Relaxed structures: Cmcm YGe3(010) on Fm-3m YSb(100)

5 cells of YGe3(010) on 4 of YSb(100), with [201] along [011]; the film is strained by +0.8% and −2.1% in the plane and +0.6% along its normal. The learned potential PET-MAD placed the film on the substrate, for up to three pairs of terminations. DFT then relaxed up to 6 Å on each side of the interface, with the rest of the substrate held and the rest of the film rigid, and the same atoms of each slab alone.

The interface (60 Ge, 16 Sb and 36 Y atoms), relaxed in r2SCAN+rVV10:
112
Lattice="8.7574 0 0 0 8.7574 0 0 0 44.8" pbc="T T F"
Sb 4.376 0.008 6.857
Sb 8.755 0.008 6.857
Sb 4.376 4.386 6.857
Sb 8.755 4.386 6.857
Y 2.186 2.198 7.106
Y 6.564 2.198 7.106
Y 2.186 6.577 7.106
Y 6.564 6.577 7.106
Y 0.001 0.006 10.015
Y 4.379 0.006 10.015
Y 0.001 4.385 10.015
Y 4.379 4.385 10.015
Sb 2.188 2.196 10.095
Sb 6.567 2.196 10.095
Sb 2.188 6.575 10.095
Sb 6.567 6.575 10.095
Y 2.188 2.192 13.112
Sb 4.386 4.393 13.109
Sb 8.748 4.391 13.11
Sb 4.386 8.751 13.11
Sb 8.748 8.751 13.114
Y 6.566 2.192 13.176
Y 2.187 6.572 13.17
Y 6.567 6.572 13.153
Y 4.406 0.083 16.065
Y 8.721 4.295 16.063
Y 4.301 4.401 16.066
Y 0.078 8.742 16.076
Sb 2.189 2.194 16.186
Sb 6.562 2.191 16.448
Sb 2.185 6.567 16.461
Sb 6.565 6.569 16.829
Y 7.313 0.441 19.198
Y 2.172 2.189 19.194
Y 5.783 3.934 19.203
Y 0.402 5.814 19.184
Y 3.94 7.318 19.183
Ge 4.75 1.258 19.946
Ge 8.348 3.117 19.944
Ge 3.08 4.764 19.928
Ge 1.261 8.37 19.919
Ge 6.548 6.566 20.176
Ge 0.409 1.329 21.562
Ge 3.931 3.045 21.569
Ge 2.169 6.567 21.556
Ge 7.463 4.79 21.663
Ge 5.634 8.343 21.665
Y 3.024 0.436 22.571
Y 6.549 2.187 22.58
Y 1.315 3.939 22.572
Y 4.789 5.671 22.584
Y 8.307 7.462 22.583
Ge 4.795 1.315 24.826
Ge 8.298 3.067 24.826
Ge 3.043 4.819 24.826
Ge 6.546 6.57 24.826
Ge 1.292 8.321 24.826
Ge 7.424 0.436 24.855
Ge 2.169 2.187 24.855
Ge 5.672 3.939 24.855
Ge 0.418 5.69 24.855
Ge 3.921 7.442 24.855
Ge 7.421 0.441 27.325
Ge 4.797 1.311 27.297
Ge 2.167 2.192 27.325
Ge 8.3 3.062 27.297
Ge 5.67 3.943 27.325
Ge 3.046 4.814 27.297
Ge 0.415 5.695 27.325
Ge 6.549 6.565 27.297
Ge 3.918 7.446 27.325
Ge 1.294 8.317 27.297
Y 0.418 1.313 29.583
Y 3.921 3.064 29.583
Y 7.424 4.816 29.583
Y 2.17 6.567 29.583
Y 5.673 8.319 29.583
Ge 3.045 0.438 30.572
Ge 6.548 2.189 30.572
Ge 1.294 3.941 30.572
Ge 4.797 5.692 30.572
Ge 8.3 7.444 30.572
Ge 7.423 0.44 32.16
Ge 2.169 2.191 32.16
Ge 5.672 3.943 32.16
Ge 0.417 5.694 32.16
Ge 3.92 7.446 32.16
Y 4.796 1.314 33.151
Y 8.299 3.066 33.151
Y 3.045 4.817 33.151
Y 6.548 6.569 33.151
Y 1.293 8.32 33.151
Ge 3.04 0.437 35.426
Ge 6.543 2.189 35.426
Ge 1.288 3.94 35.426
Ge 4.791 5.692 35.426
Ge 8.294 7.443 35.426
Ge 0.424 1.315 35.453
Ge 3.926 3.067 35.453
Ge 7.429 4.818 35.453
Ge 2.175 6.57 35.453
Ge 5.678 8.321 35.453
Ge 3.049 0.431 37.926
Ge 0.419 1.307 37.944
Ge 6.552 2.183 37.926
Ge 3.922 3.059 37.944
Ge 1.298 3.934 37.926
Ge 7.425 4.81 37.944
Ge 4.801 5.686 37.926
Ge 2.171 6.562 37.944
Ge 8.304 7.437 37.926
Ge 5.674 8.313 37.944

The strained slab of Cmcm YGe3(010) alone (60 Ge and 20 Y atoms), relaxed in r2SCAN+rVV10:
80
Lattice="8.7574 0 0 0 8.7574 0 0 0 32" pbc="T T F"
Y 7.42 0.432 6.654
Y 2.165 2.183 6.654
Y 5.668 3.935 6.654
Y 0.414 5.686 6.654
Y 3.917 7.438 6.654
Ge 4.793 1.308 7.298
Ge 8.296 3.059 7.298
Ge 3.041 4.811 7.298
Ge 6.544 6.562 7.298
Ge 1.29 8.314 7.298
Ge 0.414 1.307 8.973
Ge 3.917 3.059 8.973
Ge 7.42 4.81 8.973
Ge 2.165 6.561 8.973
Ge 5.668 8.313 8.973
Y 3.041 0.431 9.945
Y 6.544 2.182 9.945
Y 1.29 3.934 9.945
Y 4.792 5.685 9.945
Y 8.295 7.437 9.945
Ge 7.419 0.43 12.215
Ge 4.79 1.309 12.186
Ge 2.164 2.181 12.215
Ge 8.293 3.061 12.186
Ge 5.667 3.933 12.215
Ge 3.038 4.812 12.186
Ge 0.413 5.684 12.215
Ge 6.542 6.564 12.186
Ge 3.916 7.435 12.215
Ge 1.287 8.315 12.186
Ge 7.416 0.434 14.685
Ge 4.792 1.305 14.657
Ge 2.162 2.186 14.685
Ge 8.295 3.056 14.657
Ge 5.665 3.937 14.685
Ge 3.041 4.808 14.657
Ge 0.41 5.689 14.685
Ge 6.544 6.559 14.657
Ge 3.913 7.44 14.685
Ge 1.289 8.31 14.657
Y 0.413 1.306 16.944
Y 3.916 3.058 16.944
Y 7.419 4.809 16.944
Y 2.165 6.561 16.944
Y 5.668 8.312 16.944
Ge 3.04 0.432 17.933
Ge 6.543 2.183 17.933
Ge 1.289 3.935 17.933
Ge 4.792 5.686 17.933
Ge 8.295 7.438 17.933
Ge 7.418 0.433 19.52
Ge 2.164 2.185 19.52
Ge 5.667 3.936 19.52
Ge 0.412 5.688 19.52
Ge 3.915 7.439 19.52
Y 4.791 1.308 20.511
Y 8.294 3.059 20.511
Y 3.04 4.811 20.511
Y 6.543 6.562 20.511
Y 1.288 8.314 20.511
Ge 3.035 0.431 22.786
Ge 0.419 1.309 22.813
Ge 6.538 2.183 22.786
Ge 3.921 3.061 22.813
Ge 1.283 3.934 22.786
Ge 7.424 4.812 22.813
Ge 4.786 5.685 22.786
Ge 2.17 6.564 22.813
Ge 8.289 7.437 22.786
Ge 5.673 8.315 22.813
Ge 3.044 0.425 25.286
Ge 0.414 1.301 25.305
Ge 6.547 2.176 25.286
Ge 3.917 3.052 25.305
Ge 1.293 3.928 25.286
Ge 7.42 4.804 25.305
Ge 4.796 5.679 25.286
Ge 2.166 6.555 25.305
Ge 8.299 7.431 25.286
Ge 5.669 8.307 25.305

The interface (60 Ge, 16 Sb and 36 Y atoms), relaxed in r2SCAN+rVV10:
112
Lattice="8.7574 0 0 0 8.7574 0 0 0 44.8" pbc="T T F"
Sb 4.376 0.008 7.04
Sb 8.755 0.008 7.04
Sb 4.376 4.386 7.04
Sb 8.755 4.386 7.04
Y 2.186 2.198 7.289
Y 6.564 2.198 7.289
Y 2.186 6.577 7.289
Y 6.564 6.577 7.289
Y 0.001 0.006 10.198
Y 4.379 0.006 10.198
Y 0.001 4.385 10.198
Y 4.379 4.385 10.198
Sb 2.188 2.196 10.278
Sb 6.567 2.196 10.278
Sb 2.188 6.575 10.278
Sb 6.567 6.575 10.278
Sb 0.063 0.022 13.29
Y 2.245 2.216 13.329
Y 6.622 2.201 13.327
Sb 0.053 4.399 13.34
Sb 4.438 4.397 13.285
Y 2.247 6.585 13.326
Y 6.614 6.599 13.322
Sb 4.429 0.026 13.375
Y 4.503 4.393 16.326
Y 0.114 8.739 16.332
Sb 6.742 2.24 16.447
Sb 2.355 6.598 16.433
Sb 6.675 6.573 16.401
Sb 2.299 2.205 16.458
Y 0.158 4.449 16.496
Y 4.536 0.047 16.597
Ge 3.774 2.04 18.841
Ge 5.461 6.868 18.84
Ge 6.566 0.876 18.871
Ge 1.082 2.749 18.939
Ge 7.242 3.562 18.896
Ge 1.996 5.309 18.916
Ge 8.146 6.245 18.902
Ge 2.653 7.988 18.875
Ge 0.224 0.023 19.154
Ge 4.57 4.462 19.165
Y 4.609 0.054 21.117
Y 8.103 1.796 21.303
Y 2.862 3.53 21.319
Y 6.375 5.324 21.28
Y 1.131 7.06 21.325
Ge 2.013 0.92 22.244
Ge 5.485 2.658 22.235
Ge 0.237 4.43 22.233
Ge 3.756 6.202 22.232
Ge 7.219 7.936 22.243
Ge 6.366 0.925 23.815
Ge 1.111 2.676 23.815
Ge 4.614 4.428 23.815
Ge 8.117 6.179 23.815
Ge 2.863 7.931 23.815
Y 0.236 0.048 24.806
Y 3.739 1.799 24.806
Y 7.242 3.551 24.806
Y 1.987 5.302 24.806
Y 5.49 7.054 24.806
Ge 4.615 0.045 27.093
Ge 1.986 0.925 27.064
Ge 8.118 1.797 27.093
Ge 5.489 2.676 27.064
Ge 2.863 3.548 27.093
Ge 0.235 4.428 27.064
Ge 6.366 5.3 27.093
Ge 3.737 6.179 27.064
Ge 1.112 7.051 27.093
Ge 7.24 7.931 27.064
Ge 1.988 0.92 29.535
Ge 5.491 2.672 29.535
Ge 0.237 4.423 29.535
Ge 3.74 6.175 29.535
Ge 7.243 7.926 29.535
Ge 4.612 0.05 29.563
Ge 8.115 1.801 29.563
Ge 2.861 3.553 29.563
Ge 6.364 5.304 29.563
Ge 1.109 7.056 29.563
Y 6.367 0.922 31.821
Y 1.112 2.674 31.821
Y 4.615 4.425 31.821
Y 8.118 6.177 31.821
Y 2.864 7.928 31.821
Ge 0.236 0.048 32.81
Ge 3.739 1.799 32.81
Ge 7.242 3.55 32.81
Ge 1.988 5.302 32.81
Ge 5.491 7.053 32.81
Ge 4.616 0.049 34.399
Ge 8.119 1.8 34.399
Ge 2.865 3.552 34.399
Ge 6.368 5.303 34.399
Ge 1.113 7.055 34.399
Y 1.989 0.922 35.329
Y 5.492 2.673 35.329
Y 0.237 4.425 35.329
Y 3.74 6.176 35.329
Y 7.243 7.928 35.329
Ge 0.238 0.044 37.782
Ge 6.384 0.932 37.791
Ge 3.741 1.795 37.782
Ge 1.13 2.684 37.791
Ge 7.244 3.546 37.782
Ge 4.633 4.435 37.791
Ge 1.99 5.298 37.782
Ge 8.136 6.187 37.791
Ge 5.493 7.049 37.782
Ge 2.881 7.938 37.791

The strained slab of Cmcm YGe3(010) alone (60 Ge and 20 Y atoms), relaxed in r2SCAN+rVV10:
80
Lattice="8.7574 0 0 0 8.7574 0 0 0 33.6" pbc="T T F"
Ge 0.817 0.319 6.919
Ge 5.19 7.003 6.905
Ge 1.844 5.136 7.625
Ge 1.044 2.761 7.726
Ge 7.497 3.576 7.745
Ge 3.115 8.263 7.689
Ge 6.308 1.467 7.841
Ge 3.906 1.813 7.845
Ge 4.264 4.986 8.065
Ge 7.428 7.968 8.112
Y 1.232 7.097 9.84
Y 6.466 5.344 9.921
Y 4.776 0.026 10.098
Y 8.24 1.776 10.114
Y 2.975 3.512 10.105
Ge 0.337 4.482 10.933
Ge 2.099 0.907 10.987
Ge 5.613 2.715 10.983
Ge 3.839 6.179 10.968
Ge 7.389 7.925 11.027
Ge 6.475 0.949 12.558
Ge 1.22 2.701 12.558
Ge 4.723 4.452 12.558
Ge 8.226 6.204 12.558
Ge 2.972 7.955 12.558
Y 0.345 0.072 13.548
Y 3.848 1.824 13.548
Y 7.351 3.575 13.548
Y 2.096 5.327 13.548
Y 5.599 7.078 13.548
Ge 4.724 0.07 15.835
Ge 2.095 0.949 15.806
Ge 8.227 1.821 15.835
Ge 5.598 2.701 15.806
Ge 2.972 3.573 15.835
Ge 0.344 4.452 15.806
Ge 6.475 5.324 15.835
Ge 3.847 6.204 15.806
Ge 1.221 7.076 15.835
Ge 7.349 7.955 15.806
Ge 4.721 0.074 18.305
Ge 2.097 0.945 18.277
Ge 8.224 1.826 18.305
Ge 5.6 2.696 18.277
Ge 2.97 3.577 18.305
Ge 0.346 4.448 18.277
Ge 6.473 5.329 18.305
Ge 3.849 6.199 18.277
Ge 1.218 7.08 18.305
Ge 7.352 7.951 18.277
Y 6.476 0.947 20.564
Y 1.221 2.698 20.564
Y 4.724 4.45 20.564
Y 8.227 6.201 20.564
Y 2.973 7.953 20.564
Ge 0.345 0.072 21.553
Ge 3.848 1.823 21.553
Ge 7.351 3.575 21.553
Ge 2.097 5.326 21.553
Ge 5.6 7.078 21.553
Ge 4.725 0.073 23.141
Ge 8.228 1.825 23.141
Ge 2.974 3.576 23.141
Ge 6.477 5.328 23.141
Ge 1.222 7.079 23.141
Y 2.098 0.946 24.071
Y 5.601 2.698 24.071
Y 0.346 4.449 24.071
Y 3.849 6.201 24.071
Y 7.352 7.952 24.071
Ge 0.347 0.068 26.525
Ge 6.493 0.957 26.534
Ge 3.85 1.819 26.525
Ge 1.239 2.708 26.534
Ge 7.353 3.571 26.525
Ge 4.742 4.46 26.534
Ge 2.099 5.322 26.525
Ge 8.245 6.211 26.534
Ge 5.602 7.074 26.525
Ge 2.99 7.963 26.534

The interface (60 Ge, 16 Sb and 36 Y atoms), relaxed in r2SCAN+rVV10:
112
Lattice="8.7574 0 0 0 8.7574 0 0 0 44.8" pbc="T T F"
Sb 4.376 0.008 6.988
Sb 8.755 0.008 6.988
Sb 4.376 4.386 6.988
Sb 8.755 4.386 6.988
Y 2.186 2.198 7.237
Y 6.564 2.198 7.237
Y 2.186 6.577 7.237
Y 6.564 6.577 7.237
Y 0.001 0.006 10.146
Y 4.379 0.006 10.146
Y 0.001 4.385 10.146
Y 4.379 4.385 10.146
Sb 2.188 2.196 10.226
Sb 6.567 2.196 10.226
Sb 2.188 6.575 10.226
Sb 6.567 6.575 10.226
Sb 4.382 4.384 13.247
Sb 0.003 0.005 13.254
Sb 4.382 0.006 13.343
Y 2.188 2.194 13.276
Y 6.571 2.199 13.276
Sb 0.003 4.385 13.326
Y 2.193 6.569 13.276
Y 6.574 6.575 13.276
Y 0.008 0.003 16.312
Sb 2.198 2.186 16.347
Sb 6.575 2.2 16.347
Y 4.386 4.382 16.301
Sb 2.2 6.565 16.346
Sb 6.576 6.576 16.348
Y 4.389 0.003 16.808
Y 0.011 4.382 16.773
Ge 6.202 0.892 19.222
Ge 3.484 1.825 19.246
Ge 0.964 2.59 19.177
Ge 6.975 3.424 19.183
Ge 1.806 5.329 19.186
Ge 7.812 6.156 19.179
Ge 5.292 6.921 19.243
Ge 2.58 7.858 19.221
Ge 4.39 4.376 19.294
Ge 0.013 8.755 19.32
Ge 0.014 0.004 21.749
Ge 6.093 0.845 21.728
Ge 0.894 2.696 21.706
Ge 7.093 3.497 21.74
Ge 4.392 4.383 21.719
Ge 1.696 5.269 21.741
Ge 7.891 6.072 21.706
Ge 2.693 7.921 21.727
Ge 3.56 1.696 21.765
Ge 5.226 7.071 21.764
Y 1.766 0.88 24.028
Y 5.269 2.632 24.028
Y 0.015 4.383 24.028
Y 3.518 6.135 24.028
Y 7.02 7.886 24.028
Ge 4.393 0.005 25.017
Ge 7.896 1.757 25.017
Ge 2.641 3.508 25.017
Ge 6.144 5.26 25.017
Ge 0.89 7.011 25.017
Ge 0.014 0.007 26.604
Ge 3.517 1.758 26.604
Ge 7.019 3.51 26.604
Ge 1.765 5.261 26.604
Ge 5.268 7.013 26.604
Y 6.144 0.881 27.595
Y 0.889 2.633 27.595
Y 4.392 4.384 27.595
Y 7.895 6.136 27.595
Y 2.641 7.887 27.595
Ge 4.391 0.007 29.853
Ge 1.765 0.879 29.882
Ge 7.894 1.759 29.853
Ge 5.268 2.631 29.882
Ge 2.64 3.51 29.853
Ge 0.014 4.382 29.882
Ge 6.143 5.262 29.853
Ge 3.517 6.133 29.882
Ge 0.888 7.013 29.853
Ge 7.02 7.885 29.882
Ge 4.393 0.003 32.324
Ge 7.896 1.754 32.324
Ge 2.642 3.506 32.324
Ge 6.145 5.257 32.324
Ge 0.89 7.008 32.324
Ge 1.763 0.884 32.352
Ge 5.266 2.635 32.352
Ge 0.011 4.387 32.352
Ge 3.514 6.138 32.352
Ge 7.017 7.889 32.352
Y 0.016 0.004 34.589
Y 3.519 1.756 34.589
Y 7.022 3.507 34.589
Y 1.767 5.259 34.589
Y 5.27 7.01 34.589
Ge 6.146 0.882 35.57
Ge 0.892 2.633 35.57
Ge 4.395 4.385 35.57
Ge 7.898 6.136 35.57
Ge 2.644 7.888 35.57
Ge 1.768 0.881 37.269
Ge 5.27 2.633 37.269
Ge 0.016 4.384 37.269
Ge 3.519 6.136 37.269
Ge 7.022 7.887 37.269
Y 4.394 0.007 37.846
Y 7.897 1.759 37.846
Y 2.643 3.51 37.846
Y 6.146 5.261 37.846
Y 0.891 7.013 37.846

The strained slab of Cmcm YGe3(010) alone (60 Ge and 20 Y atoms), relaxed in r2SCAN+rVV10:
80
Lattice="8.7574 0 0 0 8.7574 0 0 0 32" pbc="T T F"
Ge 0.024 0.008 6.729
Ge 6.155 0.884 6.705
Ge 3.527 1.761 6.729
Ge 0.9 2.635 6.706
Ge 7.03 3.51 6.729
Ge 4.403 4.386 6.705
Ge 1.776 5.263 6.729
Ge 7.906 6.138 6.706
Ge 5.279 7.014 6.729
Ge 2.651 7.889 6.705
Ge 0.024 0.011 9.194
Ge 6.155 0.888 9.162
Ge 3.526 1.762 9.194
Ge 0.901 2.64 9.163
Ge 7.029 3.514 9.194
Ge 4.403 4.391 9.162
Ge 1.775 5.265 9.194
Ge 7.906 6.142 9.163
Ge 5.278 7.017 9.194
Ge 2.652 7.894 9.162
Y 1.775 0.888 11.486
Y 5.278 2.64 11.486
Y 0.023 4.391 11.486
Y 3.526 6.143 11.486
Y 7.029 7.894 11.486
Ge 4.402 0.014 12.475
Ge 7.904 1.765 12.475
Ge 2.65 3.516 12.475
Ge 6.153 5.268 12.475
Ge 0.899 7.019 12.475
Ge 0.022 0.015 14.062
Ge 3.525 1.767 14.062
Ge 7.028 3.518 14.062
Ge 1.774 5.27 14.062
Ge 5.277 7.021 14.062
Y 6.153 0.89 15.053
Y 0.898 2.641 15.053
Y 4.401 4.393 15.053
Y 7.904 6.144 15.053
Y 2.65 7.895 15.053
Ge 4.4 0.015 17.311
Ge 1.774 0.887 17.34
Ge 7.903 1.767 17.311
Ge 5.277 2.639 17.34
Ge 2.648 3.518 17.311
Ge 0.023 4.39 17.34
Ge 6.151 5.27 17.311
Ge 3.526 6.141 17.34
Ge 0.897 7.021 17.311
Ge 7.029 7.893 17.34
Ge 4.402 0.011 19.782
Ge 1.772 0.892 19.81
Ge 7.905 1.762 19.782
Ge 5.275 2.643 19.81
Ge 2.651 3.514 19.782
Ge 0.02 4.395 19.81
Ge 6.153 5.265 19.782
Ge 3.523 6.146 19.81
Ge 0.899 7.016 19.782
Ge 7.026 7.898 19.81
Y 0.025 0.013 22.047
Y 3.528 1.764 22.047
Y 7.03 3.515 22.047
Y 1.776 5.267 22.047
Y 5.279 7.018 22.047
Ge 6.155 0.89 23.028
Ge 0.901 2.642 23.028
Ge 4.404 4.393 23.028
Ge 7.907 6.144 23.028
Ge 2.652 7.896 23.028
Ge 1.776 0.889 24.727
Ge 5.279 2.641 24.727
Ge 0.025 4.392 24.727
Ge 3.528 6.144 24.727
Ge 7.031 7.895 24.727
Y 4.403 0.015 25.305
Y 7.906 1.767 25.305
Y 2.652 3.518 25.305
Y 6.155 5.27 25.305
Y 0.9 7.021 25.305
